Relaxed surfaces of BiCuOS (P4/nmm)

Miller indices refer to the conventional cell with roughly a = 3.9 Å, c = 8.6 Å. A slab's termination, or an adsorbate's site, needn't be the most stable one. Unless it was free, the lattice is the bulk crystal's, which may come from another functional.

A (102) slab (8 Bi, 8 Cu, 8 O and 8 S atoms), relaxed in r2SCAN:
32
Lattice="3.8585 0 0 0 11.5722 0 0 0 24.5236" pbc="T T F"
O 2.894 8.397 7.315
S 2.894 0.221 7.699
Cu 2.894 2.508 7.842
Bi 2.894 6.247 7.872
Bi 0.965 9.333 8.131
S 0.965 3.672 8.151
Cu 0.965 1.053 8.71
O 0.965 7.091 8.664
Cu 2.894 11.463 10.002
O 2.894 5.809 10.05
Bi 2.894 3.552 10.642
S 2.894 9.223 10.617
Bi 0.965 6.688 11.033
S 0.965 1.074 11.132
O 0.965 4.515 11.523
Cu 0.965 10.31 11.52
O 2.894 3.192 13.001
Cu 2.894 8.969 13.004
S 2.894 6.633 13.391
Bi 2.894 1.019 13.49
Bi 0.965 4.155 13.881
S 0.965 10.056 13.907
O 0.965 1.898 14.473
Cu 0.965 7.815 14.522
Cu 2.894 6.653 15.813
O 2.894 0.615 15.859
S 2.894 4.035 16.373
Bi 2.894 9.946 16.392
Bi 0.965 1.46 16.651
Cu 0.965 5.198 16.682
S 0.965 7.485 16.825
O 0.965 10.882 17.208

A (101) slab (6 Bi, 6 Cu, 6 O and 6 S atoms), relaxed in r2SCAN:
24
Lattice="3.8585 0 0 0 9.4474 0 0 0 24.3042" pbc="T T F"
Bi 2.894 5.235 7.317
O 0.965 6.423 7.584
S 0.965 3.12 8.074
Cu 2.894 1.913 8.261
S 2.894 9.209 8.931
O 2.894 5.744 9.367
Cu 0.965 0.913 9.671
Bi 0.965 7.043 9.691
Bi 2.894 3.837 10.909
O 0.965 5.077 11.241
Cu 2.894 0.302 11.279
S 0.965 1.727 11.861
S 2.894 7.713 12.443
Cu 0.965 9.138 13.025
O 2.894 4.362 13.063
Bi 0.965 5.603 13.395
Bi 2.894 2.397 14.613
Cu 2.894 8.526 14.633
O 0.965 3.696 14.937
S 0.965 0.231 15.373
Cu 0.965 7.527 16.043
S 2.894 6.32 16.23
O 2.894 3.016 16.721
Bi 0.965 4.204 16.988

A (103) slab (10 Bi, 10 Cu, 10 O and 10 S atoms), relaxed in r2SCAN with the first 12 atoms held:
40
Lattice="3.8585 0 0 0 14.4345 0 0 0 25.9857" pbc="T T F"
Cu 0.965 0.255 11.84
S 0.965 2.651 11.827
O 2.894 7.473 11.84
Bi 2.894 5.165 11.973
Bi 0.965 8.233 12.861
O 0.965 5.926 12.993
S 2.894 10.747 13.006
Cu 2.894 13.143 12.993
O 2.894 4.378 14.145
Cu 0.965 11.596 14.145
S 0.965 13.991 14.132
Bi 2.894 2.071 14.278
O 2.894 13.819 7.361
Bi 2.894 11.698 7.516
S 2.894 2.582 8.329
Bi 0.965 0.196 8.403
O 0.965 12.218 8.38
Cu 2.894 4.779 8.894
S 0.965 5.911 9.344
Cu 0.965 3.183 9.533
O 2.894 10.65 9.457
Bi 2.894 8.187 9.742
Cu 2.894 1.794 10.596
O 0.965 9.042 10.603
Bi 0.965 11.303 10.698
S 2.894 13.865 10.693
S 2.894 7.55 15.131
Bi 0.965 5.252 15.203
O 0.965 2.749 15.331
Cu 2.894 9.672 15.974
S 0.965 10.956 16.338
O 2.894 1.22 16.422
Bi 2.894 13.421 16.62
Bi 0.965 2 17.403
Cu 0.965 9.147 17.506
Cu 2.894 7.475 17.612
O 0.965 14.136 17.568
S 2.894 4.311 17.651
Cu 0.965 5.444 18.106
S 0.965 7.506 18.872

A (114) slab (14 Bi, 14 Cu, 14 O and 14 S atoms), relaxed in r2SCAN:
56
Lattice="5.4567 0 0 0 13.9093 0 0 0 25.1468" pbc="T T F"
S 0 12.38 7.211
Bi 0 5.762 7.352
O 1.309 7.5 7.547
O 4.148 7.5 7.547
S 0 2.294 7.811
Cu 1.225 0.283 7.868
Cu 4.232 0.283 7.868
Bi 0 9.249 7.998
Bi 2.728 3.226 8.977
O 1.354 5.265 9.011
O 4.103 5.265 9.011
S 2.728 10.216 9.011
Cu 1.307 12.016 9.112
Cu 4.15 12.016 9.112
Bi 2.728 7.151 9.195
S 2.728 0.355 9.527
S 0 8.253 10.644
Bi 0 1.291 10.677
O 1.38 3.17 10.807
O 4.077 3.17 10.807
Bi 0 4.985 10.889
Cu 1.406 10.187 11.021
Cu 4.051 10.187 11.021
S 0 12.082 11.224
S 2.728 6.072 12.171
Bi 2.728 13.145 12.46
O 1.386 1.065 12.573
O 4.071 1.065 12.573
Cu 1.419 8.02 12.573
Cu 4.038 8.02 12.573
Bi 2.728 2.895 12.686
S 2.728 9.967 12.975
S 0 3.957 13.923
Cu 1.406 5.852 14.126
Cu 4.051 5.852 14.126
Bi 0 11.055 14.258
O 1.38 12.869 14.34
O 4.077 12.869 14.34
Bi 0 0.839 14.47
S 0 7.787 14.503
S 2.728 1.776 15.62
Cu 1.307 4.023 16.034
Cu 4.15 4.023 16.034
Bi 2.728 8.888 15.952
S 2.728 5.823 16.136
O 1.354 10.774 16.136
O 4.103 10.774 16.136
Bi 2.728 12.813 16.17
Bi 0 6.791 17.149
Cu 1.225 1.847 17.279
Cu 4.232 1.847 17.279
S 0 13.746 17.336
O 1.309 8.54 17.6
O 4.148 8.54 17.6
Bi 0 10.277 17.795
S 0 3.66 17.936
